Relaxed structures from a DFT study of Zr on Y's site in Y2O3 (Ia-3)

They can include metastable forms and reference structures, such as a clean host or a free molecule. Learned potentials proposed many of the starting structures, and made any amorphous part.

A periodic cell (O96Y63Zr, charge -1), relaxed in DD-r2SCAN (26.7% exact exchange):
160
Lattice="0 -10.5661 -10.5661 10.5661 0 10.5661 -10.5661 -10.5661 0" pbc="T T T"
O -4.032 -14.089 -9.373
O -1.564 -11.808 -9.399
O -6.533 -17.152 -8.878
Y -5.027 -15.737 -8.063
Y -7.936 -18.521 -7.91
Y -2.619 -13.176 -7.921
Y -0.336 -10.551 -7.922
O -4.003 -11.704 -6.873
O 1.259 -9.43 -6.851
O -6.541 -14.716 -6.79
O -6.44 -19.563 -6.526
O -4.133 -17.464 -6.547
O -3.686 -14.562 -6.485
O -1.145 -12.143 -6.541
O -8.975 -17.131 -6.422
O -1.608 -9.289 -6.434
Y -5.283 -13.21 -5.622
Y -0.003 -7.924 -5.615
Y -2.674 -16.187 -5.315
Y -7.93 -15.515 -5.273
Y -2.641 -10.899 -5.277
Y 2.647 -10.225 -5.269
Y -5.274 -18.499 -4.939
Y -0.013 -13.209 -4.944
O -3.681 -19.879 -4.108
O -6.884 -17.131 -4.113
O -1.618 -14.576 -4.139
O 1.581 -11.824 -4.143
O -3.681 -9.286 -4.12
O -1.163 -17.446 -4.026
O -6.435 -14.242 -3.99
O -4.129 -12.158 -4.01
O 1.155 -8.958 -4.002
O -1.162 -6.884 -4.007
O -4.019 -17.003 -3.68
O -9.305 -14.688 -3.671
O 1.259 -14.687 -3.708
O -1.273 -11.719 -3.674
O 4.009 -9.443 -3.638
Y 2.64 -13.191 -2.687
Y -2.639 -18.49 -2.641
Y -5.629 -15.853 -2.639
Y -0.334 -15.852 -2.642
Y -7.926 -13.209 -2.641
Y -2.645 -13.21 -2.645
Y -4.94 -10.562 -2.637
Y 0.337 -10.562 -2.641
Y 5.639 -10.617 -2.583
Y -2.649 -7.915 -2.63
Y 2.648 -7.93 -2.635
Y -0.352 -5.274 -2.641
O -1.248 -19.953 -1.602
O 1.279 -16.99 -1.612
O -4.021 -14.692 -1.602
O -6.549 -11.723 -1.603
O -1.269 -9.401 -1.601
O 1.264 -6.437 -1.6
O 4.059 -11.851 -1.537
O 3.632 -14.572 -1.28
O -1.164 -14.24 -1.276
O -9.415 -12.168 -1.271
O 1.162 -12.16 -1.288
O -4.122 -8.969 -1.263
O 6.439 -8.951 -1.258
O 4.125 -6.883 -1.258
O -1.178 -3.68 -1.267
O -1.598 -17.106 -1.156
O -3.679 -11.832 -1.15
O 6.972 -11.787 -1.178
O -1.608 -6.537 -1.154
O -6.889 -14.582 -1.149
O 1.604 -9.302 -1.15
Y 0.035 -18.455 -0.34
Y -5.284 -13.209 -0.346
Y -0.003 -7.921 -0.343
Zr 5.071 -13.48 -0.18
Y -2.641 -15.501 -0.004
Y -7.923 -10.915 -0.002
Y 2.659 -10.916 -0.015
Y -2.639 -10.217 0.008
Y 7.937 -10.218 -0.004
Y 2.641 -5.628 0.001
Y -2.643 -4.909 0.003
Y 2.776 -16.115 0.112
Y -0.002 -13.205 0.334
Y 5.29 -7.922 0.349
Y -0.003 -2.632 0.342
Y -5.285 -7.93 0.363
O 1.501 -14.597 1.138
O -3.683 -6.514 1.146
O 1.598 -4.015 1.15
O 4.222 -12.137 1.192
O -1.596 -11.827 1.159
O -6.886 -9.337 1.162
O 3.685 -9.297 1.151
O 6.886 -6.542 1.158
O 1.184 -17.446 1.287
O -4.133 -14.242 1.265
O -6.438 -12.181 1.268
O -1.152 -8.962 1.268
O 9.433 -8.936 1.278
O 1.159 -6.887 1.265
O -1.294 -14.694 1.606
O 1.311 -11.735 1.577
O -4.014 -9.408 1.606
O 6.562 -9.392 1.611
O 4.015 -6.439 1.606
O -1.258 -4.12 1.604
O 1.274 -1.154 1.602
Y 2.746 -13.324 2.534
Y 0.334 -15.851 2.642
Y -2.64 -13.204 2.638
Y -5.63 -10.572 2.645
Y -0.322 -10.575 2.635
Y 4.958 -10.565 2.633
Y 2.644 -7.93 2.638
Y 7.933 -7.917 2.641
Y 0.342 -5.285 2.636
Y 5.63 -5.281 2.638
Y 2.638 -2.642 2.637
Y -2.665 -7.9 2.651
O -4.014 -11.722 3.68
O 1.274 -9.411 3.678
O -1.267 -6.436 3.676
O 9.292 -6.435 3.694
O 4.012 -4.131 3.664
O 1.176 -14.265 4.003
O -1.153 -12.169 4.011
O 4.133 -8.964 4.012
O 6.435 -6.881 4.021
O 1.148 -3.681 4.006
O 3.702 -11.847 4.08
O -1.598 -9.302 4.122
O 1.6 -6.554 4.118
O 6.886 -4.016 4.121
O 3.675 -1.277 4.127
Y -0.005 -7.926 4.939
Y 5.284 -2.643 4.927
Y -2.642 -10.91 5.289
Y 2.65 -10.241 5.268
Y 7.925 -5.62 5.286
Y 2.635 -4.94 5.268
Y 0.006 -13.214 5.615
Y 5.278 -7.926 5.627
O 1.607 -11.837 6.435
O 3.678 -6.552 6.432
O 8.957 -4.015 6.445
O 1.162 -8.966 6.545
O 4.12 -3.686 6.508
O 6.43 -1.612 6.546
O -1.268 -11.727 6.884
O 4.018 -9.413 6.879
O 6.551 -6.42 6.896
Y 0.342 -10.559 7.921
Y 2.635 -7.905 7.944
Y 4.917 -5.285 7.905
Y 7.887 -2.613 7.96
O 6.423 -4.067 9.06
O 4.146 -6.876 9.311
O 1.612 -9.299 9.41

A periodic cell (O96Y63Zr, charge +1), relaxed in r2SCAN:
160
Lattice="0 -10.6089 -10.6089 10.6089 0 10.6089 -10.6089 -10.6089 0" pbc="T T T"
O -1.601 -11.881 -9.449
O -4.146 -14.317 -9.338
O -6.581 -17.094 -8.995
Y -7.966 -18.558 -7.951
Y -4.963 -15.911 -7.955
Y -2.653 -13.262 -7.958
Y -0.341 -10.609 -7.956
O -6.582 -14.757 -6.916
O -4.03 -11.77 -6.913
O 1.294 -9.449 -6.909
O -6.366 -19.718 -6.65
O -4.158 -17.522 -6.577
O -1.157 -12.219 -6.583
O -8.989 -17.194 -6.463
O -3.698 -14.642 -6.467
O -1.601 -9.336 -6.463
Y -5.305 -13.26 -5.65
Y -0.004 -7.956 -5.645
Y -2.653 -16.255 -5.301
Y -7.957 -15.563 -5.302
Y -2.652 -10.954 -5.305
Y 2.649 -10.271 -5.299
Y -5.287 -18.567 -4.955
Y -0.001 -13.262 -4.964
O -6.909 -17.196 -4.158
O 1.63 -11.887 -4.168
O -3.691 -19.938 -4.142
O -1.607 -14.64 -4.149
O -3.696 -9.336 -4.135
O -1.161 -17.519 -4.029
O -6.466 -14.305 -4.026
O -4.146 -12.217 -4.029
O 1.164 -9.008 -4.035
O -1.164 -6.914 -4.029
O -4.035 -17.079 -3.697
O 1.277 -14.756 -3.702
O -9.337 -14.749 -3.693
O -1.267 -11.771 -3.701
O 4.033 -9.449 -3.723
Y -5.651 -15.913 -2.652
Y -0.341 -15.913 -2.652
Y -7.959 -13.261 -2.65
Y -2.647 -13.262 -2.658
Y -4.96 -10.61 -2.652
Y 0.343 -10.61 -2.651
Y 5.649 -10.607 -2.652
Y 2.65 -7.957 -2.653
Y -0.346 -5.304 -2.652
Y -2.647 -18.564 -2.645
Y 2.654 -13.265 -2.65
Y -2.654 -7.957 -2.647
O -1.267 -20.055 -1.602
O 1.277 -17.071 -1.601
O -4.035 -14.748 -1.606
O -6.576 -11.768 -1.58
O 4.03 -11.766 -1.614
O -1.281 -9.465 -1.599
O 1.272 -6.469 -1.61
O -1.161 -14.307 -1.274
O -9.445 -12.21 -1.268
O 1.159 -12.22 -1.282
O 6.463 -9.001 -1.275
O 4.143 -6.913 -1.277
O -1.164 -3.694 -1.275
O -1.607 -17.186 -1.154
O 3.698 -14.642 -1.162
O -3.691 -11.888 -1.162
O 6.913 -11.881 -1.168
O 1.604 -9.335 -1.161
O -4.147 -9.01 -1.244
O -1.608 -6.583 -1.158
O -6.909 -14.63 -1.145
Y -0.001 -18.565 -0.34
Y -5.287 -13.26 -0.348
Y 5.306 -13.261 -0.346
Y -0.007 -7.961 -0.34
Y 2.652 -16.257 0.001
Y -2.653 -15.571 -0.002
Y 2.652 -10.953 0
Y -7.96 -10.947 -0.004
Y -2.661 -10.275 0.002
Y 7.957 -10.264 0.002
Y 2.652 -5.654 -0.002
Y -2.654 -4.967 -0.002
Y 0.001 -13.261 0.341
Y 5.304 -7.957 0.347
Y -0.004 -2.653 0.341
Y -5.314 -7.962 0.356
O 1.602 -14.644 1.159
O -1.613 -11.883 1.155
O -6.87 -9.397 1.246
O 3.693 -9.334 1.16
O -3.702 -6.614 1.157
O 6.911 -6.576 1.164
O 1.62 -4.023 1.16
O 1.173 -17.537 1.286
O -4.158 -14.304 1.274
O 4.144 -12.219 1.273
O -6.366 -12.109 1.347
O -1.201 -9.004 1.279
O 9.452 -8.999 1.279
O 1.151 -6.914 1.276
O -1.286 -14.745 1.616
O 1.267 -11.767 1.607
O 6.579 -9.448 1.61
O 4.027 -6.461 1.613
O -1.273 -4.148 1.605
O 1.294 -1.16 1.606
O -4.122 -9.537 1.692
Y -2.663 -13.256 2.629
Y 0.341 -5.308 2.65
Y 2.643 -2.66 2.648
Y 0.341 -15.91 2.656
Y 2.651 -13.258 2.651
Zr -5.672 -10.609 2.653
Y -0.352 -10.609 2.653
Y 4.959 -10.609 2.653
Y -2.663 -7.962 2.677
Y 2.651 -7.959 2.654
Y 7.956 -7.956 2.655
Y 5.646 -5.307 2.652
O -4.122 -11.681 3.614
O 1.267 -9.451 3.698
O -1.286 -6.472 3.69
O 9.336 -6.46 3.701
O 4.028 -4.124 3.692
O 1.151 -14.304 4.03
O -1.201 -12.214 4.027
O 4.144 -8.999 4.033
O 6.463 -6.901 4.035
O 1.173 -3.681 4.02
O 3.693 -11.884 4.146
O 1.602 -6.574 4.147
O 6.907 -3.995 4.148
O 3.739 -1.211 4.06
O -1.613 -9.335 4.151
Y 5.295 -2.646 4.949
Y 0.001 -7.957 4.965
Y -2.661 -10.942 5.304
Y 2.652 -10.265 5.306
Y 7.955 -5.642 5.307
Y 2.652 -4.961 5.305
Y -0.007 -13.257 5.646
Y 5.306 -7.957 5.651
O 1.604 -11.882 6.467
O 3.698 -6.575 6.467
O 9.001 -4.026 6.463
O 6.462 -1.598 6.55
O 1.159 -8.998 6.587
O 4.151 -3.686 6.567
O -1.281 -11.753 6.905
O 4.03 -9.452 6.919
O 6.58 -6.465 6.918
Y 0.343 -10.608 7.957
Y 2.654 -7.953 7.955
Y 4.962 -5.304 7.957
Y 7.955 -2.652 7.953
O 6.58 -4.144 8.997
O 4.151 -6.923 9.347
O 1.63 -9.33 9.473

A periodic cell (O96Y63Zr, net moment 1 μB), relaxed in r2SCAN:
160
Lattice="0 -10.6089 -10.6089 10.6089 0 10.6089 -10.6089 -10.6089 0" pbc="T T T"
O -1.581 -11.891 -9.446
O -4.147 -14.314 -9.34
O -6.573 -17.071 -9.009
Y -7.952 -18.556 -7.961
Y -4.96 -15.918 -7.957
Y -2.663 -13.266 -7.962
Y -0.311 -10.653 -7.907
O -6.58 -14.756 -6.914
O -4.045 -11.772 -6.917
O 1.27 -9.393 -6.939
O -6.468 -19.637 -6.586
O -4.151 -17.529 -6.579
O -1.216 -12.245 -6.574
O -8.996 -17.174 -6.467
O -3.703 -14.643 -6.468
O -1.603 -9.347 -6.458
Y -5.308 -13.263 -5.651
Y 0 -7.949 -5.656
Y -2.654 -16.252 -5.301
Y -7.958 -15.565 -5.304
Y -2.661 -10.961 -5.304
Y 2.603 -10.299 -5.348
Y -5.316 -18.579 -4.962
Y 0.043 -13.212 -4.994
O -1.597 -14.627 -4.159
O -3.7 -19.942 -4.142
O -6.916 -17.189 -4.145
O 1.635 -11.879 -4.088
O -3.7 -9.339 -4.143
O -1.163 -17.518 -4.028
O -6.465 -14.303 -4.028
O -4.148 -12.22 -4.026
O 1.153 -9.007 -4.041
O -1.162 -6.909 -4.034
O -4.036 -17.072 -3.694
O 1.282 -14.751 -3.723
O -9.336 -14.75 -3.695
O -1.263 -11.763 -3.702
O 4.017 -9.464 -3.707
Y -0.342 -15.902 -2.665
Y -7.958 -13.258 -2.655
Y -2.647 -13.262 -2.657
Y 5.643 -10.606 -2.65
Y -2.648 -7.962 -2.657
Y 2.653 -7.962 -2.657
Y -0.344 -5.306 -2.657
Y -2.657 -18.562 -2.648
Y -5.653 -15.913 -2.65
Y 2.657 -13.267 -2.642
Y -4.96 -10.613 -2.645
Y 0.352 -10.609 -2.643
O -1.276 -20.056 -1.605
O 1.275 -17.067 -1.614
O -4.041 -14.747 -1.599
O -6.578 -11.769 -1.584
O 4.034 -11.773 -1.601
O -1.271 -9.448 -1.604
O 1.279 -6.45 -1.599
O -1.16 -14.303 -1.275
O -9.454 -12.22 -1.275
O 1.163 -12.223 -1.26
O -4.141 -9.002 -1.276
O 6.463 -9 -1.268
O 4.138 -6.904 -1.263
O -1.153 -3.7 -1.276
O -1.61 -17.182 -1.158
O -6.923 -14.633 -1.159
O 3.705 -14.645 -1.158
O 6.919 -11.884 -1.153
O 1.611 -9.331 -1.156
O -1.607 -6.581 -1.164
O -3.705 -11.888 -1.145
Y -0.004 -18.565 -0.338
Y -5.325 -13.268 -0.319
Y 5.308 -13.263 -0.344
Y 0.003 -7.95 -0.345
Y 2.653 -16.258 -0.003
Y -2.654 -15.565 0
Y -7.962 -10.963 -0.001
Y 2.653 -10.956 0.003
Y -2.648 -10.265 -0.001
Y 7.969 -10.267 0.012
Y 2.658 -5.624 0.021
Y -2.65 -4.965 -0.003
Y 0 -13.261 0.349
Y -5.301 -7.959 0.34
Y 5.304 -7.955 0.349
Y 0.006 -2.665 0.346
O 1.609 -14.638 1.158
O -1.61 -11.883 1.164
O -6.906 -9.344 1.152
O 3.693 -9.333 1.161
O -3.692 -6.584 1.158
O 6.903 -6.568 1.167
O 1.163 -17.515 1.271
O -4.146 -14.296 1.281
O -6.555 -12.267 1.339
O 4.146 -12.219 1.276
O -1.153 -8.996 1.277
O 9.464 -9.012 1.287
O 1.159 -6.889 1.274
O 1.658 -3.966 1.25
O -1.277 -14.753 1.611
O 1.274 -11.766 1.614
O -4.029 -9.456 1.605
O 6.58 -9.45 1.612
O 4.023 -6.464 1.618
O -1.265 -4.153 1.602
O 1.306 -1.206 1.602
Y -5.65 -10.615 2.64
Y 5.623 -5.284 2.646
Y 0.346 -15.911 2.651
Y -2.649 -13.261 2.656
Y 2.651 -13.261 2.653
Y -0.347 -10.608 2.655
Y 4.956 -10.609 2.653
Y -2.653 -7.956 2.655
Y 2.648 -7.961 2.653
Y 7.961 -7.962 2.652
Y 0.353 -5.306 2.657
Zr 2.554 -2.555 2.75
O 3.965 -4.055 3.647
O -4.029 -11.765 3.694
O 1.271 -9.448 3.697
O -1.274 -6.46 3.699
O 9.331 -6.461 3.694
O 1.157 -14.3 4.031
O -1.162 -12.217 4.034
O 4.14 -9 4.031
O 6.45 -6.904 4.026
O 1.205 -3.703 3.999
O 3.69 -11.883 4.148
O -1.61 -9.333 4.149
O 1.61 -6.58 4.149
O 6.888 -4.032 4.145
O 3.703 -1.306 4.099
Y -0.004 -7.955 4.964
Y 5.305 -2.648 4.951
Y -2.655 -10.95 5.308
Y 2.649 -10.263 5.306
Y 7.949 -5.65 5.301
Y 2.664 -4.959 5.299
Y 5.306 -7.962 5.649
Y -0.002 -13.259 5.651
O 1.607 -11.88 6.467
O 3.699 -6.581 6.458
O 8.996 -4.028 6.458
O 1.156 -8.999 6.581
O 4.153 -3.703 6.57
O 6.46 -1.606 6.579
O -1.276 -11.765 6.915
O 4.027 -9.456 6.918
O 6.58 -6.469 6.912
Y 0.341 -10.606 7.959
Y 2.65 -7.957 7.958
Y 4.964 -5.308 7.955
Y 7.956 -2.65 7.957
O 6.583 -4.147 8.997
O 4.147 -6.917 9.33
O 1.606 -9.335 9.454

A periodic cell (O96Y63Zr, charge -1), relaxed in r2SCAN:
160
Lattice="0 -10.6089 -10.6089 10.6089 0 10.6089 -10.6089 -10.6089 0" pbc="T T T"
O -4.053 -14.146 -9.412
O -1.571 -11.859 -9.439
O -6.56 -17.217 -8.915
Y -5.045 -15.798 -8.096
Y -2.629 -13.231 -7.953
Y -0.337 -10.594 -7.955
Y -7.968 -18.596 -7.942
O -4.016 -11.75 -6.902
O 1.266 -9.471 -6.879
O -6.568 -14.777 -6.818
O -6.464 -19.642 -6.555
O -4.153 -17.536 -6.575
O -1.147 -12.193 -6.57
O -3.7 -14.62 -6.51
O -1.615 -9.325 -6.459
O -9.01 -17.204 -6.447
Y -5.305 -13.262 -5.644
Y -0.002 -7.956 -5.637
Y -2.685 -16.252 -5.337
Y -7.963 -15.579 -5.295
Y -2.652 -10.942 -5.299
Y 2.658 -10.268 -5.291
Y -5.294 -18.573 -4.96
Y -0.013 -13.262 -4.966
O -1.625 -14.633 -4.158
O 1.588 -11.875 -4.162
O -3.696 -19.958 -4.126
O -6.912 -17.202 -4.132
O -3.695 -9.322 -4.139
O -1.166 -17.518 -4.04
O -6.458 -14.299 -4.004
O -4.147 -12.207 -4.025
O 1.158 -8.995 -4.017
O -1.165 -6.912 -4.021
O -4.033 -17.07 -3.694
O -9.34 -14.75 -3.686
O 1.267 -14.749 -3.721
O -1.28 -11.765 -3.689
O 4.023 -9.484 -3.652
Y -2.649 -18.565 -2.652
Y -0.335 -15.917 -2.653
Y -7.958 -13.262 -2.652
Y -2.656 -13.264 -2.656
Y 2.649 -13.245 -2.697
Y 0.337 -10.604 -2.652
Y -0.353 -5.295 -2.652
Y -5.651 -15.917 -2.65
Y 5.66 -10.658 -2.595
Y -4.961 -10.604 -2.648
Y 2.659 -7.962 -2.646
Y -2.66 -7.947 -2.641
O -1.257 -20.038 -1.608
O 1.286 -17.057 -1.62
O -4.035 -14.753 -1.609
O -6.578 -11.769 -1.609
O -1.276 -9.441 -1.608
O 1.271 -6.461 -1.607
O 4.074 -11.895 -1.545
O 3.652 -14.628 -1.277
O -1.166 -14.299 -1.283
O -9.455 -12.218 -1.278
O 1.164 -12.21 -1.296
O -4.141 -9.005 -1.27
O 6.464 -8.989 -1.265
O 4.144 -6.911 -1.265
O -1.181 -3.694 -1.274
O -1.605 -17.178 -1.158
O -6.917 -14.639 -1.151
O -3.693 -11.882 -1.153
O 6.988 -11.845 -1.171
O 1.61 -9.337 -1.153
O -1.614 -6.566 -1.157
Y 0.034 -18.53 -0.341
Y -5.305 -13.262 -0.347
Y -0.003 -7.953 -0.344
Zr 5.097 -13.521 -0.193
Y -2.652 -15.564 -0.003
Y -7.955 -10.958 -0.002
Y 2.667 -10.957 -0.015
Y -2.65 -10.259 0.008
Y 7.967 -10.261 -0.003
Y 2.652 -5.651 0.001
Y -2.654 -4.93 0.001
Y 2.785 -16.184 0.115
Y -0.003 -13.257 0.334
Y 5.312 -7.954 0.349
Y -0.002 -2.643 0.343
Y -5.305 -7.962 0.364
O 1.507 -14.655 1.139
O 4.242 -12.184 1.196
O -1.603 -11.877 1.162
O -6.914 -9.372 1.165
O 3.699 -9.332 1.154
O 6.914 -6.57 1.16
O -3.698 -6.541 1.151
O 1.605 -4.029 1.153
O 1.188 -17.517 1.293
O -4.152 -14.299 1.273
O -6.462 -12.23 1.275
O -1.154 -8.999 1.276
O 9.472 -8.972 1.285
O 1.161 -6.915 1.272
O -1.302 -14.755 1.613
O 1.318 -11.779 1.581
O -4.029 -9.448 1.613
O 6.59 -9.433 1.617
O 4.03 -6.463 1.613
O -1.267 -4.14 1.61
O 1.281 -1.157 1.609
Y 2.76 -13.38 2.542
Y -2.651 -13.258 2.649
Y -0.322 -10.618 2.646
Y 4.979 -10.607 2.644
Y 2.654 -7.962 2.649
Y 0.342 -5.307 2.647
Y 5.652 -5.303 2.65
Y 2.649 -2.653 2.648
Y 0.334 -15.915 2.653
Y -5.652 -10.614 2.656
Y -2.676 -7.932 2.663
Y 7.965 -7.95 2.651
O -4.029 -11.767 3.696
O 1.282 -9.452 3.693
O -1.274 -6.46 3.692
O 9.328 -6.459 3.709
O 4.026 -4.149 3.68
O 1.178 -14.326 4.018
O -1.156 -12.218 4.025
O 4.152 -8.999 4.026
O 6.46 -6.909 4.035
O 1.151 -3.697 4.021
O 3.72 -11.896 4.099
O -1.604 -9.338 4.141
O 1.607 -6.583 4.138
O 6.913 -4.03 4.14
O 3.69 -1.284 4.146
Y 5.306 -2.654 4.949
Y -0.004 -7.959 4.96
Y -2.652 -10.953 5.31
Y 2.661 -10.284 5.288
Y 7.957 -5.642 5.307
Y 2.645 -4.961 5.29
Y 0.007 -13.268 5.635
Y 5.3 -7.959 5.649
O 1.613 -11.888 6.459
O 3.693 -6.58 6.457
O 8.994 -4.028 6.469
O 4.138 -3.701 6.538
O 1.165 -9.003 6.573
O 6.455 -1.617 6.576
O -1.276 -11.773 6.913
O 4.032 -9.453 6.907
O 6.58 -6.444 6.925
Y 4.938 -5.308 7.937
Y 0.343 -10.602 7.953
Y 2.644 -7.937 7.976
Y 7.92 -2.622 7.992
O 6.454 -4.085 9.091
O 4.163 -6.903 9.349
O 1.618 -9.334 9.45
